Relaxed surfaces of Mg2PtGe (P63/mmc)

Miller indices refer to the conventional cell with roughly a = 4.4 Å, c = 8.6 Å. A slab's termination, or an adsorbate's site, needn't be the most stable one. Unless it was free, the lattice is the bulk crystal's, which may come from another functional.

A (0001) slab (2 Ge, 4 Mg and 2 Pt atoms), relaxed in RPBE:
8
Lattice="4.4625 0 0 -2.2312 3.8646 0 0 0 21.5107" pbc="T T F"
Mg 0 2.576 7.237
Ge 0 0 8.466
Pt 2.231 1.288 8.657
Mg 0 2.576 10.058
Mg 2.231 1.288 11.453
Pt 0 2.576 12.854
Ge 0 0 13.044
Mg 2.231 1.288 14.274

A (0001) slab with N added as an adsorbate (6 Ge, 12 Mg, 1 N and 6 Pt atoms), relaxed in RPBE with the first 12 atoms held:
25
Lattice="0 7.7293 0 -6.6937 3.8646 0 0 0 21.5107" pbc="T T F"
Mg -4.462 2.576 5.987
Mg 0 2.576 5.987
Mg -2.231 6.441 5.987
Ge 0 0 7.216
Ge -2.231 3.865 7.216
Ge -4.462 7.729 7.216
Pt -2.231 1.288 7.407
Pt -4.462 5.153 7.407
Pt 0 5.153 7.407
Mg -4.462 2.576 8.808
Mg 0 2.576 8.808
Mg -2.231 6.441 8.808
Mg -2.285 1.319 10.326
Mg 0 5.09 10.326
Mg -4.408 5.184 10.326
Ge 0 0 11.51
Pt -4.438 2.562 11.5
Pt 0 2.605 11.5
Pt -2.256 6.427 11.5
Ge -2.231 3.865 12.035
Ge -4.462 7.729 12.035
Mg -1.761 1.017 13.329
Mg -4.933 4.881 13.329
Mg 0 5.696 13.329
N 0 0 13.65

A (0001) slab with N added as an adsorbate (6 Ge, 12 Mg, 1 N and 6 Pt atoms), relaxed in RPBE with the first 12 atoms held:
25
Lattice="0 7.7293 0 -6.6937 3.8646 0 0 0 21.5107" pbc="T T F"
Mg -4.462 2.576 5.987
Mg 0 2.576 5.987
Mg -2.231 6.441 5.987
Ge 0 0 7.216
Ge -2.231 3.865 7.216
Ge -4.462 7.729 7.216
Pt -2.231 1.288 7.407
Pt -4.462 5.153 7.407
Pt 0 5.153 7.407
Mg -4.462 2.576 8.808
Mg 0 2.576 8.808
Mg -2.231 6.441 8.808
Mg -4.494 5.171 10.205
Mg -2.226 1.292 10.275
Mg -0.001 5.147 10.275
Pt -6.629 6.403 11.481
Pt -4.467 2.612 11.596
Pt -2.265 6.427 11.596
Ge -0.026 7.67 11.846
Ge -4.424 7.781 11.846
Ge -2.259 3.881 11.864
Mg -4.526 5.19 13.038
Mg -2.111 1.459 13.236
Mg -0.088 4.963 13.236
N -1.347 3.354 13.494

A (0001) slab (6 Ge, 12 Mg and 6 Pt atoms), relaxed in RPBE with the first 12 atoms held:
24
Lattice="0 7.7293 0 -6.6937 3.8646 0 0 0 21.5107" pbc="T T F"
Mg -4.462 2.576 5.987
Mg 0 2.576 5.987
Mg -2.231 6.441 5.987
Ge 0 0 7.216
Ge -2.231 3.865 7.216
Ge -4.462 7.729 7.216
Pt -2.231 1.288 7.407
Pt -4.462 5.153 7.407
Pt 0 5.153 7.407
Mg -4.462 2.576 8.808
Mg 0 2.576 8.808
Mg -2.231 6.441 8.808
Mg -2.24 1.293 10.208
Mg 0 5.143 10.208
Mg -4.454 5.158 10.208
Pt -4.465 2.578 11.603
Pt 0 2.573 11.603
Pt -2.229 6.443 11.603
Ge 0 0 11.784
Ge -2.231 3.865 11.816
Ge -4.462 7.729 11.816
Mg -2.221 1.283 13.039
Mg -4.472 5.147 13.039
Mg 0 5.164 13.039

A (0001) slab (4 Ge, 8 Mg and 4 Pt atoms), relaxed in r2SCAN:
16
Lattice="4.3831 0 0 -2.1915 3.7958 0 0 0 29.8467" pbc="T T F"
Mg 0 2.531 7.246
Ge 0 0 8.453
Pt 2.192 1.265 8.625
Mg 0 2.531 10
Mg 2.192 1.265 11.397
Ge 0 0 12.831
Pt 0 2.531 12.8
Mg 2.192 1.265 14.223
Mg 0 2.531 15.623
Ge 0 0 17.016
Pt 2.192 1.265 17.046
Mg 0 2.531 18.449
Mg 2.192 1.265 19.847
Pt 0 2.531 21.221
Ge 0 0 21.394
Mg 2.192 1.265 22.601

A (10-11) slab (12 Ge, 24 Mg and 12 Pt atoms), relaxed in r2SCAN with the first 18 atoms held:
48
Lattice="8.7661 0 0 2.1915 9.28 0 0 0 24.7113" pbc="T T F"
Mg 2.192 0.633 10.624
Mg 6.575 0.633 10.624
Mg 4.383 5.014 11.201
Mg 8.766 5.014 11.201
Ge 2.192 8.107 11.201
Ge 6.575 8.107 11.201
Pt 2.192 3.208 11.778
Pt 6.575 3.208 11.778
Pt 4.383 7.589 12.355
Pt 8.766 7.589 12.355
Ge 4.383 2.69 12.933
Ge 8.766 2.69 12.933
Mg 2.192 5.783 12.932
Mg 6.575 5.783 12.932
Mg 2.192 0.884 13.51
Mg 6.575 0.884 13.51
Mg 2.192 8.36 14.088
Mg 6.575 8.36 14.088
Mg 8.734 2.163 7.402
Ge 6.556 0.341 7.809
Ge 2.21 0.408 7.829
Mg 2.152 6.244 7.833
Mg 6.612 6.274 7.849
Mg 4.403 2.195 8.339
Pt 8.77 4.661 8.568
Pt 4.381 4.845 8.581
Pt 6.577 8.901 8.877
Pt 2.19 9.113 8.94
Ge 2.239 3.841 9.309
Ge 6.534 3.864 9.308
Mg 4.356 7.348 9.371
Mg 8.789 7.303 9.398
Mg 8.765 2.364 10.183
Ge 8.774 6.623 14.598
Ge 4.399 6.637 14.671
Pt 4.405 1.475 15.171
Pt 8.658 1.606 15.165
Mg 6.273 3.484 15.203
Mg 2.959 3.741 15.202
Pt 6.637 6.141 15.792
Pt 2.166 6.202 15.815
Mg 8.94 4.237 16.147
Ge 6.554 0.746 16.32
Ge 2.135 1.34 16.315
Mg 6.121 8.64 16.911
Mg 2.56 8.691 16.924
Mg 4.414 5.818 17.229
Mg 8.751 7.126 17.233

A (11-20) slab (10 Ge, 20 Mg and 10 Pt atoms), relaxed in r2SCAN:
40
Lattice="7.5917 0 0 0 8.4681 0 0 0 23.0861" pbc="T T F"
Mg 5.129 0.64 6.982
Mg 5.129 3.594 6.982
Mg 2.463 4.874 6.982
Mg 2.463 7.828 6.982
Ge 0.136 2.117 7.104
Ge 7.456 6.351 7.104
Pt 2.603 2.117 7.351
Pt 4.989 6.351 7.351
Mg 1.284 0.687 9.309
Mg 1.284 3.547 9.309
Mg 6.307 4.921 9.309
Mg 6.307 7.781 9.309
Ge 3.922 2.117 9.368
Pt 6.416 2.117 9.397
Pt 1.175 6.351 9.397
Ge 3.67 6.351 9.368
Mg 5.102 0.683 11.543
Ge 0.08 2.117 11.543
Pt 2.602 2.117 11.543
Mg 5.102 3.551 11.543
Mg 2.489 4.917 11.543
Pt 4.99 6.351 11.543
Ge 7.512 6.351 11.543
Mg 2.489 7.785 11.543
Ge 3.922 2.117 13.718
Pt 6.416 2.117 13.689
Pt 1.175 6.351 13.689
Ge 3.67 6.351 13.718
Mg 1.284 0.687 13.777
Mg 1.284 3.547 13.777
Mg 6.307 4.921 13.777
Mg 6.307 7.781 13.777
Pt 2.603 2.117 15.735
Pt 4.989 6.351 15.735
Ge 0.136 2.117 15.982
Ge 7.456 6.351 15.982
Mg 5.129 0.64 16.104
Mg 5.129 3.594 16.104
Mg 2.463 4.874 16.104
Mg 2.463 7.828 16.104

A (10-13) slab (20 Ge, 40 Mg and 20 Pt atoms), relaxed in r2SCAN with the first 30 atoms held:
80
Lattice="8.7661 0 0 2.1915 14.191 0 0 0 25.6454" pbc="T T F"
Ge 2.192 9.362 11.69
Ge 6.575 9.362 11.69
Pt 4.383 1.759 12.068
Pt 8.766 1.759 12.068
Mg 2.192 6.489 12.067
Mg 6.575 6.489 12.067
Mg 4.383 11.22 12.068
Mg 8.766 11.22 12.068
Mg 2.192 3.617 12.446
Mg 6.575 3.617 12.446
Pt 4.383 8.347 12.445
Pt 8.766 8.347 12.445
Mg 2.192 13.077 12.444
Mg 6.575 13.077 12.444
Ge 2.192 0.744 12.823
Ge 6.575 0.744 12.823
Ge 4.383 6.316 13.955
Ge 8.766 6.316 13.955
Mg 4.383 3.443 14.332
Mg 8.766 3.443 14.332
Mg 2.192 8.174 14.333
Mg 6.575 8.174 14.333
Pt 4.383 12.904 14.333
Pt 8.766 12.904 14.333
Mg 4.383 0.571 14.711
Mg 8.766 0.571 14.711
Pt 2.192 5.301 14.71
Pt 6.575 5.301 14.71
Mg 4.383 10.031 14.71
Mg 8.766 10.031 14.71
Mg 6.568 14.01 6.84
Mg 2.746 2.569 7.203
Mg 6.015 2.56 7.186
Ge 8.763 1.569 7.444
Mg 2.191 12.769 7.402
Mg 4.388 4.961 7.672
Pt 8.766 7.669 7.845
Mg 2.193 9.331 7.817
Mg 8.765 4.614 7.851
Pt 4.388 7.711 7.85
Mg 6.575 9.377 7.942
Ge 2.174 6.555 8.044
Ge 6.596 6.56 8.02
Pt 2.042 0.211 8.084
Pt 6.716 0.205 8.082
Ge 4.451 12.246 9.217
Ge 8.697 12.233 9.211
Mg 6.577 14.153 9.687
Mg 4.349 9.5 9.775
Mg 8.802 9.48 9.776
Pt 2.2 4.806 9.903
Pt 6.565 4.817 9.896
Mg 10.952 14.163 9.889
Mg 2.172 1.928 10.114
Mg 6.591 1.933 10.107
Mg 4.384 6.569 10.171
Mg 8.765 6.555 10.165
Pt 6.574 11.337 10.241
Pt 2.19 11.379 10.159
Ge 4.383 3.716 10.466
Ge 8.764 3.727 10.51
Ge 2.189 11.984 15.23
Ge 6.578 12.008 15.235
Ge 2.218 3.395 16.44
Ge 6.548 3.4 16.444
Pt 2.179 9.839 16.431
Pt 6.576 9.788 16.411
Mg 8.772 5.217 16.649
Pt 4.385 2.195 16.722
Pt 8.766 2.388 16.669
Mg 4.376 5.1 16.701
Mg 2.066 0.649 16.826
Mg 6.706 0.636 16.814
Mg 2.271 7.233 17.133
Mg 6.489 7.201 17.125
Mg 8.64 11.637 17.15
Mg 4.507 11.702 17.126
Ge 8.759 8.8 17.265
Ge 4.382 8.946 17.358
Ge 6.581 13.642 17.502

A (10-13) slab (30 Ge, 60 Mg and 30 Pt atoms), relaxed in r2SCAN:
120
Lattice="13.1492 0 0 2.1915 14.191 0 0 0 26.7779" pbc="T T F"
Mg 6.597 7.779 7.985
Ge 13.115 4.534 8.143
Mg 4.988 10.5 8.097
Mg 8.133 10.583 8.253
Mg 2.019 6.608 8.461
Mg 11.1 6.565 8.496
Mg 10.809 3.186 8.582
Ge 2.249 9.578 8.583
Ge 10.919 9.601 8.586
Mg 13.184 11.115 8.617
Mg 2.323 3.376 8.787
Mg 6.453 13.016 8.828
Pt 13.138 1.78 8.884
Mg 2.477 12.792 8.934
Pt 8.766 1.502 8.972
Pt 4.384 1.616 9.019
Mg 10.758 12.785 8.997
Ge 11.011 0.424 9.118
Ge 6.543 0.482 9.156
Mg 6.59 3.269 9.174
Pt 4.223 8.224 9.167
Pt 8.941 8.251 9.184
Ge 2.153 0.642 9.293
Pt 13.146 8.453 9.272
Ge 4.432 6.096 10.32
Ge 8.703 6.093 10.286
Ge 13.157 6.171 10.396
Mg 6.573 8.009 10.824
Mg 8.913 3.344 10.882
Mg 13.115 3.422 10.88
Mg 4.305 3.371 10.967
Mg 2.176 8.034 11.037
Mg 10.989 8.05 11.035
Pt 4.385 12.948 11.025
Pt 8.764 12.902 11.046
Pt 13.143 12.883 10.981
Mg 4.345 10.055 11.123
Mg 13.123 0.503 11.227
Mg 8.799 10.029 11.184
Mg 8.741 0.447 11.327
Mg 4.419 0.454 11.348
Pt 6.566 5.181 11.328
Pt 2.242 5.314 11.392
Pt 10.92 5.348 11.396
Mg 13.159 10.036 11.351
Ge 2.189 11.84 11.645
Ge 6.57 11.796 11.552
Ge 10.962 11.806 11.675
Ge 10.956 3.311 12.846
Ge 6.581 3.224 12.862
Ge 2.189 3.303 12.881
Mg 8.711 5.179 13.074
Mg 13.176 5.209 13.097
Mg 2.184 0.441 13.2
Mg 10.969 0.395 13.165
Mg 4.414 5.136 13.188
Pt 6.575 9.839 13.15
Pt 2.182 9.872 13.243
Mg 6.566 0.386 13.262
Pt 10.965 9.84 13.272
Pt 8.776 2.242 13.535
Pt 13.142 2.274 13.506
Mg 4.392 11.728 13.515
Pt 4.382 2.274 13.628
Mg 6.543 6.977 13.59
Mg 8.774 11.672 13.578
Mg 13.138 11.718 13.613
Mg 2.247 6.934 13.704
Mg 10.931 6.904 13.681
Ge 8.768 8.811 13.897
Ge 13.15 8.802 13.932
Ge 4.377 8.89 13.916
Ge 8.769 0.274 15.133
Ge 13.145 0.307 15.103
Ge 4.388 0.317 15.226
Mg 10.948 2.077 15.427
Pt 8.715 6.799 15.386
Pt 13.187 6.766 15.382
Pt 4.392 6.932 15.45
Mg 6.539 11.66 15.43
Mg 2.217 11.667 15.451
Mg 2.159 2.085 15.594
Mg 10.984 11.61 15.551
Mg 6.613 2.059 15.654
Mg 8.782 4.08 15.741
Mg 13.118 4.064 15.743
Pt 4.386 13.403 15.732
Mg 6.653 8.743 15.811
Pt 8.764 13.357 15.753
Pt 13.156 13.421 15.797
Mg 10.991 8.692 15.898
Mg 2.044 8.769 15.896
Mg 4.385 4.104 15.954
Ge 10.95 5.942 16.382
Ge 2.255 6.021 16.492
Ge 6.526 6.018 16.458
Pt 10.961 3.66 17.506
Ge 8.805 11.472 17.485
Pt 2.016 3.863 17.594
Pt 6.734 3.889 17.611
Mg 4.367 8.844 17.604
Ge 4.414 11.631 17.621
Ge 13.096 11.69 17.66
Pt 6.574 10.497 17.759
Pt 2.192 10.611 17.806
Mg 2.391 13.52 17.781
Mg 10.672 13.513 17.844
Pt 10.969 10.333 17.894
Mg 6.697 13.289 17.95
Mg 8.634 8.737 17.991
Mg 10.923 0.999 18.161
Ge 8.708 2.535 18.195
Ge 13.188 2.513 18.192
Mg 13.298 8.928 18.196
Mg 8.939 5.506 18.316
Mg 13.007 5.548 18.281
Mg 2.824 1.531 18.525
Ge 10.991 7.579 18.635
Mg 5.97 1.614 18.681
Mg 4.361 4.335 18.793
